Relaxed structures: R-3m B(10-11) on P-3m1 SrMg2As2(0001)

3 cells of B(10-11) on 4 of SrMg2As2(0001), with [1-321] along [11-20]; the film is strained by +3.8% and +0.0% in the plane and −0.4% along its normal. The learned potential PET-MAD placed the film on the substrate, for up to three pairs of terminations. DFT then relaxed up to 6 Å on each side of the interface, with the rest of the substrate held and the rest of the film rigid, and the same atoms of each slab alone.

The interface (As24B144Mg24Sr12), relaxed in r2SCAN+rVV10:
204
Lattice="8.804 0 0 -4.402 7.6245 0 0 0 50.4" pbc="T T F"
Mg 2.197 1.274 7.086
Mg 6.599 1.274 7.086
Mg -0.004 5.087 7.086
Mg 4.398 5.087 7.086
As -0.003 2.544 7.672
As 4.399 2.544 7.672
As -2.204 6.356 7.672
As 2.198 6.356 7.672
Sr 0.001 0.004 9.683
Sr 4.403 0.004 9.683
Sr -2.2 3.816 9.683
Sr 2.202 3.816 9.683
As 2.201 1.271 11.602
As 6.603 1.271 11.602
As 0 5.083 11.602
As 4.402 5.083 11.602
Mg 0 2.542 12.409
Mg 4.402 2.542 12.409
Mg -2.201 6.354 12.409
Mg 2.201 6.354 12.409
Mg 2.201 1.271 14.307
Mg 6.603 1.271 14.307
Mg 0 5.083 14.307
Mg 4.402 5.083 14.307
As 0 2.542 15.114
As 4.402 2.542 15.114
As -2.201 6.354 15.114
As 2.201 6.354 15.114
Sr 0 0 17.052
Sr 4.402 0 17.052
Sr -2.201 3.812 17.052
Sr 2.201 3.812 17.052
As 2.201 1.271 18.991
As 6.603 1.271 18.991
As 0 5.083 18.991
As 4.402 5.083 18.991
Mg 0 2.542 19.797
Mg 4.402 2.542 19.797
Mg -2.201 6.354 19.797
Mg 2.201 6.354 19.797
Mg 2.201 1.271 21.696
Mg 6.603 1.271 21.696
Mg 0 5.083 21.696
Mg 4.402 5.083 21.696
As 0.002 2.546 22.506
As 4.376 2.561 22.506
As 2.199 6.325 22.496
As -2.207 6.354 22.497
Sr -2.2 3.837 24.383
Sr 2.151 3.788 24.448
Sr -4.388 7.611 24.394
Sr -0.018 7.607 24.436
As 6.668 1.317 25.831
As 2.332 1.055 26.675
As 3.886 4.853 26.712
As -0.117 5.309 26.703
Mg 0.065 2.574 26.945
Mg -2.605 6.106 27.141
Mg 4.82 2.127 27.48
Mg 1.986 6.976 27.506
B 2.981 0.26 28.652
B 3.185 5.343 28.739
B -0.511 6.33 28.689
B 3.978 3.913 28.797
B -0.489 1.378 28.905
B -1.298 2.77 28.857
B 4.811 0.274 29.251
B 2.135 3.792 29.323
B 6.631 1.317 29.383
B 0.478 2.845 29.4
B 4.914 5.395 29.419
B -2.251 6.351 29.383
B 2.004 0.339 30.148
B 3.545 1.228 30.092
B 2.003 5.431 30.079
B 0.594 6.343 30.134
B 7.886 0.36 30.235
B 0.61 1.248 30.238
B 3.462 2.901 30.153
B 6.396 2.898 30.19
B -0.84 3.797 30.184
B 5.009 3.804 30.221
B -0.923 5.46 30.201
B 3.59 6.329 30.151
B 4.759 0.27 31.026
B 6.633 1.347 31.124
B 0.356 2.806 31.14
B 2.245 3.892 31.067
B 4.748 5.332 31.146
B -2.117 6.457 31.107
B 3.049 0.389 31.548
B 3.003 5.451 31.543
B -1.373 2.901 31.591
B -0.444 6.448 31.643
B -0.481 1.346 31.695
B 3.908 3.879 31.659
B 5.965 0.364 32.677
B 1.564 2.908 32.678
B -2.842 5.455 32.668
B 2.467 1.358 32.78
B -1.948 3.901 32.789
B 2.448 6.437 32.779
B 7.661 0.374 33.274
B 0.713 1.444 33.271
B 3.259 2.915 33.274
B 5.114 3.986 33.271
B -1.143 5.457 33.274
B 0.712 6.527 33.271
B 4.877 0.463 34.12
B 6.422 1.351 34.118
B 0.475 3.004 34.12
B 2.02 3.893 34.118
B 4.877 5.546 34.12
B -2.382 6.434 34.118
B 1.933 0.481 34.196
B 3.476 1.373 34.196
B 6.335 3.023 34.196
B -0.926 3.914 34.196
B 1.933 5.564 34.196
B 3.476 6.456 34.196
B 7.642 0.392 35.042
B 0.695 1.46 35.04
B 3.24 2.933 35.042
B 5.097 4.002 35.04
B -1.162 5.474 35.042
B 0.695 6.543 35.04
B 5.898 0.473 35.539
B 1.496 3.015 35.539
B -2.906 5.556 35.539
B 2.395 1.472 35.645
B -2.007 4.014 35.645
B 2.395 6.555 35.645
B 0.037 0.457 36.67
B 4.439 2.998 36.67
B 0.037 5.54 36.67
B 5.338 1.451 36.773
B 0.936 3.993 36.773
B -3.466 6.534 36.773
B 1.738 0.466 37.273
B 3.594 1.537 37.27
B 6.141 3.007 37.273
B -0.808 4.078 37.27
B 1.738 5.549 37.273
B 3.594 6.619 37.27
B 7.759 0.555 38.119
B 0.5 1.443 38.117
B 3.357 3.096 38.119
B 4.901 3.985 38.117
B -1.045 5.638 38.119
B 0.5 6.526 38.117
B 4.815 0.573 38.195
B 6.357 1.465 38.195
B 0.413 3.115 38.195
B 1.955 4.006 38.195
B 4.814 5.656 38.195
B -2.447 6.548 38.195
B 1.72 0.483 39.041
B 3.576 1.552 39.039
B 6.122 3.025 39.041
B -0.826 4.094 39.039
B 1.72 5.566 39.041
B 3.576 6.635 39.039
B -0.03 0.574 39.518
B 4.372 3.115 39.518
B -0.03 5.657 39.518
B 5.278 1.55 39.633
B 0.876 4.092 39.633
B -3.526 6.633 39.633
B 2.888 0.594 40.614
B -1.514 3.136 40.614
B 2.888 5.677 40.614
B -0.618 1.585 40.718
B 3.784 4.126 40.718
B -0.618 6.668 40.718
B 4.574 0.58 41.195
B 6.46 1.668 41.192
B 0.172 3.121 41.195
B 2.058 4.21 41.192
B 4.574 5.663 41.195
B -2.344 6.751 41.192
B 1.802 0.687 42.062
B 7.649 0.689 42.127
B 0.425 1.604 42.127
B 3.35 1.579 42.06
B 3.247 3.231 42.127
B 6.204 3.228 42.062
B -1.052 4.121 42.06
B 4.827 4.146 42.127
B -1.155 5.772 42.127
B 1.802 5.77 42.062
B 0.425 6.687 42.127
B 3.35 6.662 42.06
B 4.675 0.684 42.971
B 6.318 1.632 42.968
B 0.273 3.226 42.971
B 1.916 4.174 42.968
B 4.675 5.767 42.971
B -2.486 6.715 42.968
B 2.903 0.571 43.364
B -0.707 1.736 43.406
B -1.499 3.113 43.364
B 3.695 4.278 43.406
B 2.903 5.654 43.364
B -0.707 6.819 43.406

The strained slab of R-3m B(10-11) alone (B144), relaxed in r2SCAN+rVV10:
144
Lattice="8.804 0 0 -4.402 7.6245 0 0 0 28" pbc="T T F"
B 3.075 0.192 6.736
B -1.327 2.733 6.736
B 3.075 5.275 6.737
B -0.543 1.365 6.763
B 3.859 3.906 6.764
B -0.543 6.448 6.764
B 4.821 0.282 7.159
B 6.52 1.262 7.16
B 0.419 2.824 7.158
B 2.118 3.804 7.16
B 4.821 5.366 7.159
B -2.284 6.345 7.16
B 1.944 0.329 8.01
B 3.519 1.241 8.016
B 6.346 2.871 8.01
B -0.882 3.782 8.016
B 1.944 5.412 8.01
B 3.52 6.324 8.017
B 7.817 0.352 8.067
B 0.554 1.244 8.062
B 3.415 2.894 8.067
B 4.956 3.785 8.063
B -0.987 5.435 8.067
B 0.554 6.327 8.062
B 4.707 0.256 8.946
B 6.598 1.35 8.945
B 0.305 2.798 8.945
B 2.196 3.892 8.945
B 4.707 5.339 8.946
B -2.206 6.433 8.945
B 2.979 0.353 9.42
B -1.423 2.894 9.42
B 2.979 5.436 9.42
B -0.531 1.344 9.525
B 3.871 3.886 9.525
B -0.531 6.427 9.525
B 5.907 0.362 10.517
B 1.505 2.903 10.517
B -2.897 5.444 10.517
B 2.401 1.352 10.629
B -2.001 3.893 10.629
B 2.401 6.435 10.629
B 7.601 0.372 11.117
B 0.653 1.443 11.115
B 3.199 2.913 11.117
B 5.055 3.984 11.115
B -1.203 5.455 11.117
B 0.653 6.526 11.115
B 1.873 0.479 12.039
B 4.817 0.461 11.963
B 6.362 1.349 11.961
B 3.416 1.371 12.039
B 0.415 3.002 11.963
B 6.275 3.021 12.039
B -0.986 3.912 12.039
B 1.96 3.891 11.961
B 4.817 5.544 11.963
B 1.873 5.562 12.039
B -2.442 6.432 11.961
B 3.416 6.454 12.039
B 7.582 0.39 12.885
B 0.635 1.458 12.883
B 3.18 2.931 12.885
B 5.037 4 12.883
B -1.222 5.473 12.885
B 0.635 6.541 12.883
B 5.838 0.471 13.383
B 1.436 3.013 13.383
B -2.966 5.554 13.383
B 2.335 1.47 13.488
B -2.067 4.012 13.488
B 2.335 6.553 13.488
B -0.023 0.455 14.514
B 4.379 2.997 14.514
B -0.023 5.538 14.514
B 5.279 1.45 14.616
B 0.877 3.991 14.616
B -3.526 6.532 14.616
B 1.679 0.464 15.116
B 3.534 1.535 15.114
B 6.081 3.005 15.116
B -0.868 4.076 15.114
B 1.679 5.547 15.116
B 3.534 6.618 15.114
B 4.755 0.571 16.038
B 7.699 0.553 15.962
B 0.44 1.441 15.96
B 6.298 1.463 16.038
B 0.353 3.113 16.038
B 3.297 3.094 15.962
B 1.895 4.004 16.038
B 4.842 3.983 15.96
B -1.105 5.636 15.962
B 4.755 5.654 16.038
B -2.506 6.546 16.038
B 0.44 6.524 15.96
B 1.66 0.482 16.884
B 3.517 1.55 16.883
B 6.062 3.023 16.884
B -0.885 4.092 16.883
B 1.66 5.565 16.884
B 3.517 6.633 16.883
B -0.09 0.572 17.361
B 4.312 3.113 17.361
B -0.09 5.655 17.361
B 5.218 1.548 17.477
B 0.816 4.09 17.477
B -3.586 6.631 17.477
B 2.828 0.592 18.457
B -1.574 3.134 18.457
B 2.828 5.675 18.457
B -0.678 1.583 18.562
B 3.724 4.124 18.562
B -0.678 6.666 18.562
B 4.514 0.578 19.038
B 6.4 1.666 19.035
B 0.112 3.119 19.038
B 1.998 4.208 19.035
B 4.514 5.661 19.038
B -2.404 6.749 19.035
B 1.742 0.685 19.905
B 3.29 1.577 19.903
B 6.144 3.227 19.905
B -1.112 4.119 19.903
B 1.742 5.768 19.905
B 3.29 6.66 19.903
B 7.589 0.687 19.97
B 0.365 1.602 19.971
B 3.187 3.229 19.97
B 4.767 4.144 19.971
B -1.215 5.77 19.97
B 0.365 6.685 19.971
B 4.615 0.682 20.814
B 6.258 1.63 20.811
B 0.213 3.224 20.814
B 1.856 4.172 20.811
B 4.615 5.765 20.814
B -2.546 6.713 20.811
B 2.843 0.569 21.207
B -0.766 1.735 21.249
B -1.559 3.111 21.207
B 3.636 4.276 21.249
B 2.843 5.652 21.207
B -0.766 6.818 21.249
